Relaxed structures: Fm-3m CdF2(111) on C2/c Ta2O5(110)

6 cells of CdF2(111) on 2 of Ta2O5(110), with [10-1] along [1-12]; the film is strained by +1.8% and −4.1% in the plane and +1.8% along its normal. The learned potential PET-MAD placed the film on the substrate, for up to three pairs of terminations. DFT then relaxed up to 6 Å on each side of the interface, with the rest of the substrate held and the rest of the film rigid, and the same atoms of each slab alone.

The interface (36 Cd, 72 F, 80 O and 32 Ta atoms), relaxed in r2SCAN+rVV10:
220
Lattice="3.9259 6.6548 0 -7.0959 6.6548 0 0 0 50.4" pbc="T T F"
O -4.446 6.513 6.987
O 1.065 6.514 6.987
O -3.42 3.45 7.121
O -5.005 10.105 7.121
Ta -4.952 8.278 7.634
Ta 0.559 8.278 7.634
O -0.37 3.926 8.041
O -1.955 10.581 8.041
O 0.434 1.407 8.141
O -1.151 8.062 8.141
Ta -4.222 5.003 8.23
Ta 1.289 5.003 8.23
O -3.758 8.418 8.998
O 1.752 8.418 8.998
O -2.66 5.627 9.078
O 2.851 5.627 9.078
Ta -0.527 2.69 9.463
Ta -2.112 9.345 9.463
O -5.375 5.959 9.554
O 0.136 5.959 9.554
O 1.294 3.523 9.89
O -0.291 10.177 9.89
O -1.499 3.858 10.624
Ta -1.422 6.007 10.598
O -3.084 10.512 10.624
Ta -3.007 12.662 10.598
O -0.115 1.186 10.701
O -1.7 7.841 10.701
O -4.534 8.22 11.621
O 0.977 8.22 11.621
Ta -3.314 3.437 11.668
O -3.206 5.546 11.72
O 2.304 5.546 11.72
Ta -4.899 10.092 11.668
O -5.976 5.787 12.4
O -0.465 5.787 12.4
O 0.659 3.413 12.66
O -0.926 10.068 12.66
Ta -4.188 6.854 12.886
Ta 1.323 6.854 12.886
O -2.096 3.611 13.169
O -3.681 10.266 13.169
O -2.659 7.561 13.638
O 2.852 7.561 13.638
Ta -0.567 4.319 13.921
Ta -2.152 10.973 13.921
O -5.414 7.76 14.147
O 0.097 7.76 14.147
O -4.29 5.385 14.407
O 1.221 5.385 14.407
O -1.535 5.638 15.055
O -3.12 12.293 15.055
Ta 0.153 1.094 15.18
O -0.207 2.971 15.229
Ta -1.432 7.749 15.18
O -1.792 9.626 15.229
O -2.963 3.305 16.085
Ta -3.323 5.182 16.134
Ta 2.188 5.182 16.134
O -4.548 9.96 16.085
O -3.22 7.293 16.259
O 2.291 7.293 16.259
O -5.976 7.546 16.907
O -0.465 7.546 16.907
O -4.852 5.171 17.167
O 0.659 5.171 17.167
Ta -4.187 8.612 17.392
Ta 1.323 8.612 17.392
O -2.096 5.37 17.676
O -3.681 12.025 17.676
O -1.074 2.665 18.145
O -2.659 9.319 18.145
Ta -6.078 6.077 18.428
Ta -0.568 6.077 18.428
O 1.682 2.863 18.654
O 0.097 9.518 18.654
O -4.29 7.144 18.914
O 1.221 7.144 18.914
O 0.031 0.731 19.573
O -1.536 7.396 19.584
Ta 0.147 2.859 19.653
O -0.215 4.731 19.728
Ta -1.443 9.51 19.663
O -1.801 11.384 19.72
O 2.499 5.048 20.585
O -3.006 5.094 20.618
O -1.648 2.424 20.708
Ta -3.304 6.932 20.706
Ta 2.213 6.878 20.651
O -3.25 9.072 20.714
O 1.051 2.661 21.4
O -0.535 9.431 21.435
O 0.641 6.983 21.687
O -4.856 6.935 21.773
Ta -2.611 3.596 21.854
Ta -4.249 10.229 21.904
O -0.522 0.565 22.19
O -2.068 7.275 22.22
O -1.058 4.501 22.534
O -2.636 11.09 22.503
O 1.709 4.797 23.042
Ta -6.077 7.874 23.025
Ta -0.457 7.872 23.017
O -3.647 4.862 23.189
O -4.422 8.992 23.338
O 1.146 9.01 23.286
Ta -1.358 11.245 23.828
Ta 0.154 4.559 23.921
O 0.188 2.637 24.133
O -0.182 6.506 24.341
O -1.299 9.365 24.271
O -5.943 6.403 24.378
F -1.218 4.568 25.635
F 1.604 4.553 25.581
F -4.788 4.713 25.863
F -3.13 7.964 25.978
F 0.738 8.2 26.283
F 0.45 1.543 26.475
Cd -1.244 9.087 26.552
Cd -4.811 9.269 26.638
Cd -2.687 12.682 26.661
Cd -1.377 2.603 26.796
Cd -3.006 5.883 26.757
Cd 0.571 6.021 26.848
F -3.026 10.521 27.066
F 2.525 6.748 27.52
F -3.069 3.852 27.594
F -4.8 6.864 27.638
F -1.264 6.951 27.564
F 0.375 3.88 27.694
F -1.168 9.238 28.888
F -4.673 9.231 28.968
F -1.354 2.415 29.103
F -2.755 12.444 29.11
F -2.994 5.881 29.215
F 0.633 5.956 29.19
Cd -3.122 3.643 29.878
Cd 0.563 3.632 29.897
Cd 2.534 6.943 29.901
Cd -4.822 6.96 29.899
Cd -1.176 7.008 29.933
Cd -2.868 10.31 29.886
F 0.5 1.434 30.675
F -4.916 4.718 30.706
F -1.228 4.712 30.704
F 2.419 4.737 30.703
F -2.972 8.141 30.699
F 0.66 8.149 30.697
F -3.076 3.595 32.243
F 0.598 3.595 32.243
F -4.787 6.922 32.243
F -1.113 6.922 32.243
F 2.561 6.922 32.243
F -2.824 10.25 32.243
Cd 0.502 1.389 33.047
Cd -4.883 4.716 33.047
Cd -1.209 4.716 33.047
Cd 2.465 4.716 33.047
Cd -2.92 8.044 33.047
Cd 0.754 8.044 33.047
F -1.304 2.51 33.85
F -3.015 5.838 33.85
F 0.659 5.838 33.85
F -4.726 9.165 33.85
F -1.052 9.165 33.85
F -2.763 12.492 33.85
F 0.514 1.377 35.406
F -4.871 4.704 35.406
F -1.197 4.704 35.406
F 2.477 4.704 35.406
F -2.908 8.032 35.406
F 0.766 8.031 35.406
Cd -1.293 2.498 36.21
Cd -3.003 5.825 36.21
Cd 0.67 5.825 36.21
Cd -4.715 9.153 36.21
Cd -1.041 9.153 36.21
Cd -2.752 12.48 36.21
F -3.099 3.619 37.012
F 0.575 3.619 37.012
F -4.81 6.947 37.012
F -1.136 6.947 37.012
F 2.538 6.947 37.012
F -2.847 10.274 37.012
F -1.255 2.454 38.55
F -2.966 5.781 38.55
F 0.708 5.781 38.55
F -4.677 9.108 38.55
F -1.003 9.108 38.55
F -2.714 12.436 38.55
Cd -3.056 3.566 39.357
Cd 0.618 3.566 39.357
Cd -4.767 6.893 39.357
Cd -1.093 6.893 39.357
Cd 2.581 6.893 39.357
Cd -2.804 10.221 39.357
F 0.525 1.355 40.146
F -4.859 4.683 40.146
F -1.186 4.683 40.146
F 2.488 4.683 40.146
F -2.897 8.01 40.146
F 0.777 8.01 40.146
F -3.016 3.521 41.688
F 0.658 3.521 41.688
F -4.727 6.849 41.688
F -1.053 6.849 41.688
F 2.621 6.849 41.688
F -2.764 10.176 41.688
Cd 0.573 1.304 42.511
Cd -4.812 4.631 42.511
Cd -1.138 4.631 42.511
Cd 2.536 4.631 42.511
Cd -2.849 7.959 42.511
Cd 0.825 7.959 42.511
F -1.214 2.393 43.323
F -2.925 5.721 43.323
F 0.749 5.721 43.323
F -4.636 9.048 43.323
F -0.962 9.048 43.323
F -2.673 12.376 43.323

The strained slab of Fm-3m CdF2(111) alone (36 Cd and 72 F atoms), relaxed in r2SCAN+rVV10:
108
Lattice="3.9259 6.6548 0 -7.0959 6.6548 0 0 0 30.72" pbc="T T F"
F 0.439 1.485 6.674
F -4.945 4.813 6.674
F -1.271 4.813 6.674
F 2.403 4.812 6.674
F -2.983 8.14 6.674
F 0.691 8.14 6.674
Cd -1.35 2.576 7.488
Cd -3.061 5.903 7.488
Cd 0.613 5.903 7.487
Cd -4.772 9.231 7.488
Cd -1.098 9.231 7.488
Cd -2.809 12.558 7.488
F -3.151 3.692 8.284
F 0.523 3.692 8.284
F -4.861 7.019 8.284
F -1.187 7.019 8.284
F 2.486 7.019 8.284
F -2.899 10.347 8.284
F -1.309 2.527 9.834
F -3.02 5.854 9.834
F 0.654 5.854 9.834
F -4.731 9.181 9.834
F -1.057 9.181 9.834
F -2.768 12.509 9.834
Cd -3.112 3.642 10.634
Cd 0.562 3.642 10.634
Cd -4.823 6.97 10.634
Cd -1.149 6.969 10.634
Cd 2.525 6.969 10.634
Cd -2.86 10.297 10.634
F 0.47 1.43 11.432
F -4.914 4.758 11.432
F -1.24 4.758 11.432
F 2.433 4.758 11.432
F -2.952 8.085 11.432
F 0.722 8.085 11.432
F -3.07 3.589 12.975
F 0.604 3.589 12.975
F -4.781 6.916 12.975
F -1.107 6.916 12.975
F 2.567 6.916 12.975
F -2.818 10.244 12.975
Cd 0.509 1.383 13.779
Cd -4.876 4.71 13.779
Cd -1.202 4.71 13.779
Cd 2.471 4.71 13.779
Cd -2.913 8.037 13.779
Cd 0.761 8.037 13.779
F -1.298 2.504 14.582
F -3.008 5.831 14.582
F 0.665 5.831 14.582
F -4.719 9.159 14.582
F -1.046 9.159 14.582
F -2.757 12.486 14.582
F 0.52 1.371 16.137
F -4.865 4.698 16.137
F -1.191 4.698 16.137
F 2.483 4.698 16.137
F -2.902 8.025 16.137
F 0.772 8.025 16.137
Cd -1.286 2.492 16.942
Cd -2.997 5.819 16.942
Cd 0.677 5.819 16.942
Cd -4.708 9.147 16.942
Cd -1.034 9.147 16.942
Cd -2.745 12.474 16.942
F -3.092 3.613 17.744
F 0.581 3.613 17.744
F -4.803 6.941 17.744
F -1.13 6.941 17.744
F 2.544 6.941 17.744
F -2.84 10.268 17.744
F -1.249 2.448 19.282
F -2.96 5.775 19.282
F 0.714 5.775 19.282
F -4.671 9.102 19.282
F -0.997 9.102 19.282
F -2.708 12.43 19.282
Cd -3.049 3.56 20.089
Cd 0.624 3.56 20.089
Cd -4.76 6.887 20.089
Cd -1.086 6.887 20.089
Cd 2.587 6.887 20.089
Cd -2.797 10.215 20.089
F 0.532 1.349 20.878
F -4.853 4.676 20.878
F -1.179 4.676 20.878
F 2.494 4.676 20.878
F -2.89 8.004 20.878
F 0.784 8.004 20.878
F -3.01 3.515 22.42
F 0.664 3.515 22.42
F -4.721 6.843 22.42
F -1.047 6.843 22.42
F 2.627 6.843 22.42
F -2.758 10.17 22.42
Cd 0.58 1.298 23.243
Cd -4.805 4.625 23.243
Cd -1.131 4.625 23.243
Cd 2.542 4.625 23.243
Cd -2.842 7.952 23.243
Cd 0.831 7.952 23.243
F -1.207 2.387 24.055
F -2.918 5.715 24.055
F 0.756 5.715 24.055
F -4.629 9.042 24.055
F -0.955 9.042 24.055
F -2.666 12.37 24.055
